Relaxed structures: amorphous SiO2/HfO2 with an oxide layer of 75% Nb and 25% Sm

Each slab has the added oxide between SiO2 below and HfO2 above. Learned potentials melted, quenched and relaxed it. DFT then relaxed only its middle, for up to 12 steps.

A slab (Hf24Nb6O114Si24Sm2), relaxed in r2SCAN:
170
Lattice="10.5 0 0 0 10.5 0 0 0 30" pbc="T T F"
O 9.397 2.346 5.337
O 8.346 4.826 5.344
O 0.727 4.237 5.37
Si 9.644 3.925 5.739
O 1.41 1.772 5.806
O 10.32 10.194 5.828
O 3.377 3.662 6.014
O 6.551 6.678 5.95
Si 10.37 1.303 6.123
Si 1.814 3.294 6.217
O 2.364 9.515 6.332
Si 7.235 5.285 6.46
O 6.019 4.172 6.605
O 4.699 8.564 6.556
Si 0.819 9.331 6.782
O 4.219 6.012 6.875
Si 5.361 7.169 6.942
Si 4.443 4.417 6.998
O 0.429 7.787 7.111
O 9.6 4.135 7.325
Si 3.451 9.07 7.46
O 9.992 1.498 7.704
O 1.483 3.366 7.815
O 7.773 5.666 7.97
O 2.749 7.837 8.297
O 0.869 9.965 8.283
Si 0.24 4.218 8.444
O 4.112 3.984 8.523
Si 1.226 7.245 8.459
O 5.928 7.349 8.47
O 4.053 10.207 8.463
O 0.948 5.666 8.555
Si 10.428 0.563 8.958
Si 7.118 6.504 9.131
O 8.925 10.432 9.081
O 0.261 7.889 9.749
O 6.341 5.325 9.846
O 9.98 3.716 9.877
O 6.263 0.135 10.021
O 8.204 7.259 10.011
Si 4.729 9.995 10.012
Si 3.87 3.87 10.109
O 0.823 1.038 10.208
Si 7.886 0.198 10.304
O 2.841 2.665 10.372
O 3.112 5.245 10.512
O 8.246 1.73 10.748
Si 9.397 8.137 10.692
O 4.973 8.533 10.725
O 3.525 0.223 10.871
Si 2.287 1.28 10.946
Si 9.015 3.122 11.116
O 5.132 3.669 11.157
O 8.522 9.492 11.201
Si 6.32 4.792 11.332
O 7.804 4.135 11.628
Si 2.651 5.778 11.955
O 1.06 5.86 12.073
O 5.846 6.151 12.142
Si 4.973 7.598 12.091
O 9.795 7.711 12.176
O 3.403 7.162 12.251
O 9.939 2.734 12.43
O 1.823 1.396 12.495
O 3.112 4.682 13.095
Si 0.062 6.663 13.102
Si 0.583 1.977 13.345
O 5.398 8.428 13.382
O 9.524 5.678 13.79
O 1.022 7.434 14.182
O 10.441 0.773 14.274
O 1.108 3.155 14.346
Nb 2.594 4.553 14.882
Sm 9.666 4.195 15.311
O 3.444 6.186 15.414
O 7.28 4.166 15.473
Sm 4.989 8.093 15.453
O 8.385 9.52 15.631
O 3.764 3.276 15.667
O 1.096 5.342 15.718
Nb 1.661 7.442 16.023
Nb 9.934 10.465 15.983
O 2.983 8.678 16.094
O 6.895 7.022 16.346
O 0.326 8.884 16.304
O 9.996 2.112 16.516
Nb 6.998 5.183 16.877
O 8.838 5.279 17.349
O 5.959 9.448 17.29
O 1.858 3.262 17.441
O 1.328 0.625 17.485
Nb 3.941 3.109 17.543
O 5.162 4.773 17.452
Hf 7.818 8.644 17.454
O 5.19 1.791 17.592
Si 0.706 2.124 17.585
O 1.531 6.792 17.826
O 8.959 10.463 17.771
Hf 5.519 0.142 18.926
O 9.406 7.664 18.975
O 3.299 1.873 19.116
O 0.068 2.091 19.128
O 7.081 4.415 19.056
O 6.897 6.939 19.076
O 3.659 9.778 19.126
O 3.599 4.34 19.183
O 7.223 1.499 19.326
O 7.334 9.549 19.276
O 0.111 4.846 19.409
Hf 1.967 5.664 19.412
Hf 8.794 5.661 19.438
O 3.74 6.883 19.373
Hf 1.958 0.316 19.508
Hf 5.318 5.582 19.581
O 0.076 10.019 19.632
Nb 8.83 0.315 19.73
Hf 7.04 2.958 20.716
Hf 10.496 8.285 20.724
Hf 3.708 8.356 20.72
Hf 3.582 2.928 20.818
Hf 0.109 3.244 20.816
Hf 7.106 8.152 20.8
O 5.453 9.377 20.769
O 8.75 4.135 20.939
O 1.926 9.28 20.919
O 1.912 4.138 21.018
O 5.353 4.143 20.981
O 1.565 6.821 21.014
O 5.288 1.623 21.122
O 1.845 1.558 21.194
O 8.944 1.626 21.185
O 8.811 6.818 21.239
O 8.766 9.457 21.186
O 5.441 6.838 21.254
O 0.074 2.723 22.862
O 3.58 2.719 22.86
O 7.08 2.721 22.861
O 0.073 7.974 22.874
O 3.579 7.97 22.872
O 7.081 7.973 22.873
O 0.081 0.194 23.06
O 3.581 0.192 23.057
O 7.082 0.193 23.06
O 0.082 5.447 23.068
O 3.582 5.445 23.064
O 7.084 5.446 23.065
Hf 1.831 1.308 23.343
Hf 5.333 1.307 23.343
Hf 8.831 1.31 23.346
Hf 1.832 6.56 23.357
Hf 5.334 6.559 23.357
Hf 8.831 6.563 23.36
Hf 0.082 3.971 24.449
Hf 3.582 3.97 24.446
Hf 7.083 3.97 24.448
Hf 0.081 9.227 24.456
Hf 3.582 9.226 24.452
Hf 7.082 9.225 24.455
O 1.831 2.677 24.814
O 5.332 2.676 24.815
O 8.83 2.678 24.82
O 1.829 7.931 24.827
O 5.331 7.93 24.829
O 8.829 7.931 24.835
O 1.835 5.118 24.88
O 5.332 5.117 24.879
O 8.833 5.119 24.881
O 1.833 10.373 24.874
O 5.33 10.373 24.875
O 8.832 10.374 24.877

A slab (Hf24Nb6O114Si24Sm2), relaxed in r2SCAN:
170
Lattice="10.5 0 0 0 10.5 0 0 0 30" pbc="T T F"
O 9.19 0.723 5.397
O 6.332 1.3 5.376
O 3.861 0.31 5.54
O 1.359 10.039 5.623
O 3.289 8.157 5.803
O 3.444 5.372 5.956
Si 7.74 1.018 6.15
Si 4.929 1.329 6.23
Si 2.856 9.693 6.185
Si 10.483 0.13 6.268
O 4.402 2.863 6.31
Si 3.821 6.833 6.582
O 5.456 6.79 6.599
Si 3.469 4.04 6.905
O 7.414 4.981 6.869
O 7.447 10.14 6.932
O 1.947 3.514 6.955
O 8.003 7.577 6.965
O 0.426 1.409 7.138
O 7.867 2.301 7.137
O 9.841 3.925 7.103
O 9.927 9.384 7.141
Si 6.879 6.454 7.294
Si 0.567 2.962 7.529
Si 8.284 3.799 7.565
Si 8.409 9.022 7.57
O 5.157 0.792 7.763
O 3.045 9.826 7.816
O 3.082 6.84 8.06
O 3.98 4.497 8.41
O 5.314 8.679 8.584
Si 4.472 10.071 8.589
O 6.716 6.516 8.913
O 0.556 2.949 9.147
O 8.104 3.951 9.157
Si 3.481 5.832 9.243
O 8.279 9.181 9.162
Si 5.759 7.568 9.694
O 2.244 5.435 10.171
O 4.532 6.641 10.187
O 4.21 10.097 10.165
Si 0.154 2.9 10.701
Si 7.837 4.093 10.745
Si 8.017 9.003 10.772
O 6.55 8.315 10.889
O 10.218 1.376 11.008
O 4.128 1.903 11.015
O 6.494 3.175 11.023
O 9.348 3.733 11.259
Si 3.795 0.393 11.464
O 1.46 3.381 11.523
O 8.041 10.483 11.462
Si 2.428 4.687 11.606
O 7.45 5.446 11.561
Si 5.027 3.051 11.689
O 9.059 8.132 11.688
O 2.268 0.058 11.802
O 4.039 4.32 11.75
Si 9.312 0.701 12.165
O 4.647 0.014 12.818
O 1.977 5.629 12.789
O 10.348 10.069 12.796
Si 1.364 0.11 13.132
O 5.248 2.51 13.23
Si 7.473 5.692 13.191
Si 9.261 7.986 13.327
O 8.973 1.681 13.393
O 8.992 6.32 13.496
O 1.161 1.648 13.594
O 6.425 6.848 13.669
Si 5.057 1.048 13.979
O 7.194 4.378 14.044
O 8.146 8.841 14.148
O 0.14 7.929 14.213
O 1.974 9.751 14.347
Sm 0.746 5.724 14.479
O 6.413 0.74 14.774
Nb 10.242 2.041 14.879
O 3.99 1.453 15.135
O 10.391 3.789 15.195
O 3.613 5.019 15.17
Nb 6.739 7.991 15.243
Sm 5.503 3.752 15.264
O 4.839 7.612 15.817
Nb 1.156 8.801 15.854
O 1.914 7.024 16.043
O 0.86 1.113 16.093
O 8.76 1.433 16.056
O 7.653 6.906 16.174
Nb 3.848 6.235 16.493
Nb 7.149 0.865 16.61
Hf 2.757 1.27 16.697
O 10.104 9.1 16.787
O 6.409 9.513 16.761
O 2.487 9.573 16.948
O 6.163 2.376 17.081
O 5.485 5.114 17.089
O 2.646 3.142 17.18
O 3.345 5.93 18.332
O 7.823 0.242 18.418
O 3.792 0.709 18.413
O 0.869 0.147 18.745
Hf 6.243 4.081 18.721
O 8.078 5.332 18.745
O 8.05 2.91 18.805
O 0.588 5.331 18.75
O 7.895 8.164 18.805
O 4.367 8.353 18.819
O 0.563 2.897 18.891
Hf 2.377 4.078 18.944
O 0.919 8.13 18.858
Hf 6.196 9.251 18.9
Hf 9.716 9.327 18.892
O 4.364 3.399 19.12
Hf 2.568 9.473 19.093
Nb 9.572 4.185 19.348
O 5.917 5.64 20.015
O 5.962 0.336 20.134
Hf 7.786 1.466 20.229
Hf 4.281 1.663 20.211
Hf 4.186 6.746 20.204
Hf 7.798 6.746 20.25
Hf 0.795 1.421 20.295
Hf 0.861 6.711 20.295
O 9.483 0.279 20.386
O 2.616 0.32 20.611
O 2.46 2.816 20.649
O 2.552 5.527 20.578
O 6.192 2.816 20.673
O 9.568 5.474 20.749
O 9.592 8.029 20.653
O 2.584 8.082 20.725
O 6.131 8.066 20.692
O 9.517 2.824 20.798
O 0.816 1.671 22.379
O 4.312 1.672 22.381
O 7.815 1.672 22.381
O 0.816 6.922 22.384
O 4.313 6.921 22.385
O 7.812 6.923 22.384
O 0.813 4.193 22.572
O 4.314 4.194 22.577
O 7.814 4.194 22.575
O 0.814 9.443 22.575
O 4.317 9.446 22.574
O 7.813 9.444 22.578
Hf 2.563 3.076 22.865
Hf 6.064 3.077 22.865
Hf 9.564 3.076 22.865
Hf 2.565 8.326 22.868
Hf 6.063 8.325 22.871
Hf 9.564 8.326 22.869
Hf 0.815 0.411 23.961
Hf 4.316 0.411 23.962
Hf 7.815 0.409 23.963
Hf 0.815 5.659 23.963
Hf 4.313 5.66 23.966
Hf 7.814 5.66 23.964
O 2.563 1.7 24.337
O 6.065 1.694 24.332
O 9.564 1.696 24.334
O 6.061 6.945 24.34
O 9.564 6.947 24.338
O 2.564 6.95 24.34
O 2.561 4.508 24.392
O 6.065 4.505 24.394
O 9.564 4.506 24.392
O 2.565 9.76 24.391
O 6.063 9.754 24.399
O 9.565 9.756 24.395

A slab (Hf24Nb6O114Si24Sm2), relaxed in r2SCAN:
170
Lattice="10.5 0 0 0 10.5 0 0 0 30" pbc="T T F"
O 3.067 4.83 5.472
O 4.667 7.1 5.541
O 5.625 4.54 5.592
O 2.52 8.545 5.668
O 5.421 1.825 5.853
O 1.335 2.779 5.882
O 0.708 10.421 5.925
Si 4.436 5.567 5.986
O 0.04 7.7 6.002
O 4.965 9.688 5.985
O 9.241 5.176 6.113
Si 4.02 8.399 6.277
O 3.071 0.876 6.374
O 7.597 3.036 6.351
Si 1.106 8.886 6.385
Si 1.522 1.25 6.488
Si 5.995 3.208 6.457
Si 2.011 4.146 6.514
Si 4.64 0.647 6.619
Si 10.241 6.297 6.78
O 1.077 5.396 6.968
Si 8.636 4.002 7.082
O 4.352 5.691 7.607
O 9.753 3.099 7.823
O 2.792 3.655 7.868
O 3.855 8.33 7.906
O 1.115 1.322 8.033
O 5.402 3.393 7.981
O 1.316 8.785 8.012
O 5.012 0.699 8.203
O 7.817 4.798 8.238
O 9.558 6.74 8.2
Si 4.153 4.334 8.466
Si 10.461 2.067 8.841
Si 2.661 8.774 8.929
Si 8.626 5.834 9.168
O 9.374 1.044 9.494
O 3.04 10.197 9.587
Si 4.556 0.277 9.693
O 3.966 4.569 10.027
O 0.578 2.793 10.142
O 9.636 4.982 10.056
O 7.876 6.871 10.127
O 5.579 9.589 10.135
O 2.6 7.732 10.178
O 8.203 9.544 10.6
O 4.519 1.472 10.789
Si 9.309 0.191 10.873
Si 0.099 4.102 10.96
O 1.467 4.894 11.195
Si 6.724 9.45 11.248
O 0.252 10.059 11.228
Si 3.053 4.665 11.367
Si 3 7.583 11.748
Si 7.888 6.802 11.752
O 7.407 5.282 12.019
O 3.429 6.06 12.087
O 6.746 7.983 12.055
O 3.313 3.336 12.218
O 6.553 0.172 12.267
O 8.949 0.96 12.266
Si 3.868 1.815 12.258
O 9.729 3.801 12.277
O 4.261 8.425 12.296
O 2.63 0.762 12.477
O 7.298 2.856 12.71
O 1.778 8.167 12.672
O 9.123 7.047 12.766
Nb 1.308 9.989 12.808
Si 8.241 4.156 12.851
Si 7.516 1.26 13.014
O 4.805 1.656 13.535
Nb 5.272 7.669 13.814
O 5.329 5.702 14.051
O 8.528 4.785 14.328
O 0.668 10.285 14.418
O 7.276 1.142 14.585
O 7.2 7.35 14.734
O 5.538 9.219 14.711
Nb 8.853 6.759 14.779
O 3.835 7.352 15.009
Nb 5.572 2.016 15.303
O 9.958 8.228 15.347
O 10.447 2.944 15.533
O 4.139 3.43 15.483
Nb 4.334 5.304 15.656
O 6.613 3.351 15.878
Sm 8.614 3.807 16.516
O 2.724 5.741 16.647
O 9.121 6.029 16.559
Sm 4.323 8.989 16.56
O 2.087 9.176 16.553
Nb 0.309 9.343 16.598
O 9.89 0.629 16.728
O 5.39 0.788 16.709
Si 0.453 1.982 16.658
O 5.645 5.882 16.797
O 1.945 1.471 16.924
O 10.445 8.083 18.015
O 10.428 2.653 18.123
O 7.605 2.234 18.418
O 4.211 7.475 18.397
O 7.692 4.908 18.54
O 7.494 7.467 18.524
O 0.577 5.304 18.625
Hf 2.523 6.056 18.594
O 4.095 10.1 18.593
O 7.588 10.211 18.619
O 4.155 2.126 18.655
O 4.159 4.885 18.727
Hf 9.253 6.371 18.7
O 0.618 10.417 18.716
Hf 2.504 0.938 18.796
Hf 5.888 1.015 18.832
Hf 5.894 6.185 18.837
Hf 9.221 0.985 18.907
O 2.171 7.7 19.862
O 2.107 2.462 20.039
Hf 0.497 3.768 20.033
Hf 4.07 3.51 20.128
Hf 7.606 3.578 20.103
Hf 4.047 8.749 20.104
Hf 7.533 8.804 20.088
Hf 0.532 8.896 20.081
O 5.911 2.422 20.338
O 9.366 7.693 20.279
O 9.352 2.43 20.354
O 5.785 7.657 20.357
O 2.328 4.93 20.505
O 5.912 4.941 20.53
O 9.306 5.004 20.503
O 5.798 10.202 20.5
O 9.302 10.215 20.543
O 2.381 10.173 20.556
O 0.578 3.809 22.2
O 4.075 3.807 22.201
O 7.575 3.808 22.199
O 0.577 9.059 22.198
O 4.075 9.057 22.199
O 7.576 9.058 22.196
O 0.578 1.086 22.392
O 4.077 1.085 22.393
O 7.576 1.084 22.392
O 0.577 6.335 22.393
O 4.077 6.333 22.396
O 7.578 6.334 22.392
Hf 2.326 5.221 22.685
Hf 5.826 5.221 22.684
Hf 9.327 5.221 22.683
Hf 2.326 10.472 22.683
Hf 5.826 10.472 22.682
Hf 9.327 10.472 22.681
Hf 0.578 2.557 23.782
Hf 4.077 2.556 23.784
Hf 7.577 2.556 23.783
Hf 0.577 7.808 23.783
Hf 4.078 7.807 23.783
Hf 7.577 7.807 23.78
O 2.328 1.409 24.207
O 5.827 1.411 24.207
O 9.326 1.409 24.206
O 2.324 3.852 24.159
O 5.826 3.853 24.158
O 9.326 3.85 24.156
O 2.327 6.66 24.208
O 5.828 6.662 24.206
O 9.327 6.66 24.208
O 2.325 9.102 24.156
O 5.827 9.102 24.155
O 9.325 9.101 24.153

A slab (Hf24Nb6O114Si24Sm2), relaxed in r2SCAN:
170
Lattice="10.5 0 0 0 10.5 0 0 0 30" pbc="T T F"
O 4.816 9.271 5.385
O 5.303 1.534 5.512
O 2.946 6.941 5.609
O 7.318 10.379 5.597
O 1.127 8.597 5.699
O 5.71 4.229 5.813
Si 5.718 0.02 5.959
O 1.994 0.681 6.029
O 5.503 6.865 6.093
Si 4.252 7.87 6.101
O 0.053 6.23 6.176
O 7.854 5.862 6.311
Si 1.434 7.113 6.294
O 9.991 10.393 6.303
Si 5.011 2.874 6.394
O 3.381 3.003 6.36
O 0.699 2.908 6.469
Si 1.025 9.971 6.528
Si 8.499 0.38 6.609
O 8.59 2.023 6.586
Si 6.28 5.552 6.6
Si 2.096 2.129 6.785
Si 9.253 5.872 7.144
Si 9.8 2.844 7.316
O 5.594 0.103 7.582
O 3.852 8.416 7.568
O 9.397 4.352 7.682
O 5.571 2.79 7.938
O 1.685 7.072 7.914
O 1.512 9.627 8.058
O 8.112 10.235 8.052
O 6.005 5.307 8.201
O 2.183 1.842 8.389
O 9.069 6.907 8.407
Si 2.499 8.381 8.45
O 10.091 1.973 8.653
Si 6.66 10.375 8.764
Si 5.738 3.947 9.077
Si 1.007 1.932 9.482
O 6.344 9.082 9.691
O 6.723 1.139 9.787
O 4.287 3.921 9.829
Si 8.973 7.061 10.013
O 2.616 8.222 10.062
O 6.904 3.92 10.154
O 0.947 3.296 10.37
O 7.422 6.771 10.351
O 4.85 7.085 10.414
O 1.403 0.735 10.502
O 9.211 8.558 10.598
Si 6.246 7.814 10.676
O 9.931 6.09 10.885
Si 3.392 7.227 11.098
O 2.929 5.684 11.207
Si 3.826 4.327 11.322
Si 6.995 1.085 11.399
O 8.434 0.352 11.582
Si 6.742 3.983 11.773
Si 9.241 9.518 11.902
O 5.743 0.367 12.043
Si 1.215 3.297 11.969
Si 1.289 0.523 12.111
O 2.841 3.319 12.125
O 7.165 2.494 12.193
O 5.195 4.38 12.181
O 0.28 9.786 12.248
O 6.314 8.032 12.311
O 7.652 5.097 12.41
Si 10.439 5.988 12.431
O 3.501 7.849 12.607
O 0.677 1.938 12.652
O 0.487 4.504 12.714
O 1.144 7.049 12.671
O 2.548 0.187 13.057
O 8.661 8.874 13.299
Sm 4.642 9.686 13.365
Hf 7.501 6.746 13.457
O 9.42 6.413 13.596
Nb 2.161 7.408 14.24
O 6.437 5.556 14.711
O 0.008 0.11 14.807
O 2.797 5.864 14.886
O 2.987 9.034 14.988
Hf 9.499 8.934 15.16
Nb 1.822 0.15 15.296
O 0.617 7.844 15.273
O 7.733 7.731 15.389
O 5.683 10.071 15.445
O 2.538 1.821 15.489
Sm 2.853 3.931 16.18
O 5.412 7.407 16.402
Nb 6.329 5.704 16.523
Nb 6.564 8.906 16.47
O 8.377 9.721 16.791
O 4.917 4.574 16.976
O 1.474 10.189 17.011
O 1.15 4.812 17.194
O 8.009 5.158 17.215
O 6.365 8.964 18.428
O 3.02 3.618 18.616
O 6.196 6.298 18.658
O 3.121 0.909 18.824
O 6.507 0.885 18.841
O 10.016 0.9 18.786
O 9.873 3.647 18.763
O 3.093 8.912 18.828
O 10.093 8.901 18.772
O 2.943 6.066 18.886
O 10.04 6.074 18.936
Hf 8.39 10.143 18.944
O 6.606 3.803 18.967
Nb 1.254 4.909 19.001
Hf 1.315 10.074 19.036
Hf 4.714 4.81 19.144
Nb 8.383 4.753 19.106
Hf 4.726 10.162 19.215
Hf 10.014 2.208 20.297
Hf 2.991 2.262 20.271
Hf 6.55 2.255 20.321
Hf 3.009 7.516 20.315
Hf 6.462 7.472 20.262
Hf 10.046 7.553 20.297
O 8.168 8.614 20.322
O 1.251 3.442 20.365
O 4.726 3.348 20.537
O 8.312 3.379 20.617
O 8.153 6.048 20.645
O 1.289 8.646 20.573
O 4.85 8.665 20.581
O 8.3 0.843 20.725
O 1.279 0.899 20.724
O 1.262 6.144 20.746
O 4.766 0.868 20.807
O 4.765 6.105 20.776
O 3.014 2.008 22.417
O 6.51 2.004 22.418
O 10.014 2.003 22.423
O 3.016 7.257 22.424
O 6.512 7.254 22.427
O 10.011 7.253 22.427
O 3.009 4.731 22.619
O 6.51 4.73 22.618
O 10.015 4.726 22.618
O 3.01 9.982 22.622
O 6.513 9.976 22.617
O 10.011 9.978 22.614
Hf 1.26 0.594 22.904
Hf 4.763 0.591 22.905
Hf 8.261 0.592 22.904
Hf 1.262 5.842 22.911
Hf 4.76 5.844 22.912
Hf 8.264 5.843 22.909
Hf 3.011 3.254 24.004
Hf 6.51 3.256 24.002
Hf 10.012 3.257 24.005
Hf 3.011 8.507 24.009
Hf 6.513 8.505 24.009
Hf 10.012 8.51 24.006
O 1.269 1.961 24.377
O 4.763 1.961 24.376
O 8.255 1.964 24.374
O 1.26 4.401 24.437
O 4.757 4.402 24.433
O 8.263 4.403 24.429
O 1.268 7.214 24.381
O 4.762 7.211 24.386
O 8.263 7.213 24.382
O 1.257 9.655 24.431
O 4.763 9.651 24.43
O 8.262 9.655 24.43

A slab (Hf24Nb6O114Si24Sm2), relaxed in r2SCAN:
170
Lattice="10.5 0 0 0 10.5 0 0 0 30" pbc="T T F"
O 3.835 1.949 5.442
O 5.42 7.312 5.441
O 4.566 9.791 5.524
O 7.179 9.641 5.602
O 4.214 4.76 5.689
O 2.009 0.063 5.875
O 0.617 8.298 5.932
O 9.753 10.49 5.934
O 2.869 7.014 5.98
Si 5.799 8.831 6.007
Si 3.579 0.453 6.085
O 0.619 5.64 6.068
Si 4.319 6.324 6.184
O 7.817 1.751 6.291
Si 3.627 3.347 6.288
Si 8.202 0.136 6.414
Si 0.658 9.84 6.43
O 2.006 3.444 6.465
Si 1.352 7.005 6.528
O 9.778 3.491 6.576
Si 0.667 4.243 6.898
Si 8.435 2.931 7.276
O 5.976 8.555 7.6
O 3.978 0.544 7.663
O 4.425 3.103 7.683
O 7.401 4.099 7.799
O 4.625 6.351 7.787
O 0.725 9.852 8.039
O 8.092 10.269 8.009
O 1.272 7.04 8.162
Si 4.677 1.736 8.522
O 0.771 4.534 8.496
O 8.822 2.155 8.643
Si 5.634 7.336 8.613
O 6.238 1.427 8.846
Si 7.788 0.97 9.057
O 6.863 6.361 9.062
Si 7.179 4.783 9.269
Si 1.311 5.855 9.273
Si 1.004 9.883 9.623
O 4.925 8.084 9.844
O 3.816 1.748 9.882
O 0.948 0.954 10.044
O 2.438 9.198 9.992
O 8.569 4.796 10.087
O 2.728 5.7 10.056
O 6.105 3.994 10.213
O 0.251 6.252 10.388
O 10.339 9.127 10.481
O 8.075 0.706 10.597
Si 3.798 8.772 10.784
Si 9.336 5.846 11.02
O 8.613 7.275 11.253
Si 3.908 1.222 11.411
O 4.402 10.149 11.445
Si 0.967 1.605 11.536
Si 3.185 5.957 11.615
O 0.77 3.177 11.724
Si 9.537 8.504 11.746
Si 5.557 3.814 11.755
O 3.471 7.558 11.832
O 4.484 5.027 11.957
Si 8.618 0.579 12.107
O 2.446 1.215 12.12
O 4.91 2.341 12.052
O 10.207 0.895 12.317
O 8.463 9.509 12.439
O 9.598 5.265 12.478
O 1.974 5.57 12.614
O 6.815 3.92 12.803
O 0.082 8.151 12.971
O 7.667 1.424 13.085
Nb 0.603 4.429 13.27
Si 7.728 2.93 13.733
O 9.319 3.193 13.968
O 2.091 3.363 14.258
O 2.279 9.541 14.65
Nb 0.506 8.864 14.685
O 0.325 5.225 14.914
O 9.627 9.958 15.159
O 7.156 2.807 15.265
O 4.32 1.926 15.354
O 5.448 9.591 15.583
Nb 2.587 2.66 15.855
O 1.076 1.65 16.021
O 0.523 7.604 15.986
Nb 3.657 9.558 16.02
Sm 9.503 2.374 16.137
Sm 7.583 9.449 16.197
Hf 5.657 2.588 16.695
Hf 0.358 5.705 16.834
O 3.312 7.986 16.863
O 3.093 0.509 17.004
O 4.173 3.819 17.017
O 1.723 4.221 16.96
O 9.29 4.42 17.008
O 8.085 0.89 17.192
O 8.377 7.668 17.15
O 5.064 1.633 18.36
O 6.98 3.151 18.352
O 1.788 6.171 18.548
Hf 3.077 4.458 18.647
O 9.646 2.319 18.681
O 4.368 6.057 18.698
O 9.773 6.151 18.681
O 4.532 9.439 18.679
O 7.263 9.434 18.706
O 9.704 9.539 18.692
O 2.266 2.458 18.854
Hf 8.52 4.354 18.913
O 7.264 6.049 18.885
O 1.999 9.483 18.853
Nb 8.657 0.595 19.034
Nb 8.459 7.713 19.006
Hf 3.298 7.796 18.96
Hf 3.322 0.646 19.066
Hf 5.898 2.493 20.102
O 4.66 4.049 20.085
Hf 0.708 2.502 20.196
Hf 5.755 5.89 20.213
Hf 5.832 9.464 20.222
O 10.01 4.232 20.328
Hf 0.625 6.031 20.271
Hf 0.644 9.482 20.265
O 9.918 7.786 20.439
O 10.02 0.742 20.486
O 7.359 0.838 20.473
O 4.746 7.727 20.496
O 4.757 0.729 20.605
O 1.997 4.374 20.578
O 1.99 0.741 20.715
O 7.214 4.192 20.69
O 1.996 7.688 20.68
O 7.27 7.814 20.651
O 0.873 2.494 22.335
O 6.118 2.51 22.333
O 0.877 5.997 22.336
O 6.122 6 22.334
O 0.87 9.503 22.329
O 6.12 9.497 22.326
O 3.397 2.504 22.533
O 8.647 2.503 22.528
O 3.4 6.001 22.529
O 8.652 5.998 22.523
O 3.397 9.502 22.521
O 8.644 9.499 22.532
Hf 2.282 0.751 22.815
Hf 7.534 0.752 22.815
Hf 2.284 4.252 22.821
Hf 7.531 4.252 22.818
Hf 7.533 7.747 22.814
Hf 2.284 7.752 22.813
Hf 4.868 2.503 23.919
Hf 10.118 2.499 23.917
Hf 4.869 6.002 23.919
Hf 10.117 5.997 23.916
Hf 4.868 9.501 23.909
Hf 10.12 9.498 23.914
O 0.911 0.747 24.289
O 3.721 0.75 24.34
O 6.16 0.753 24.282
O 8.971 0.752 24.342
O 0.911 4.247 24.291
O 3.72 4.255 24.35
O 6.162 4.254 24.293
O 8.97 4.252 24.345
O 8.971 7.744 24.342
O 0.911 7.754 24.283
O 3.721 7.755 24.34
O 6.162 7.752 24.286
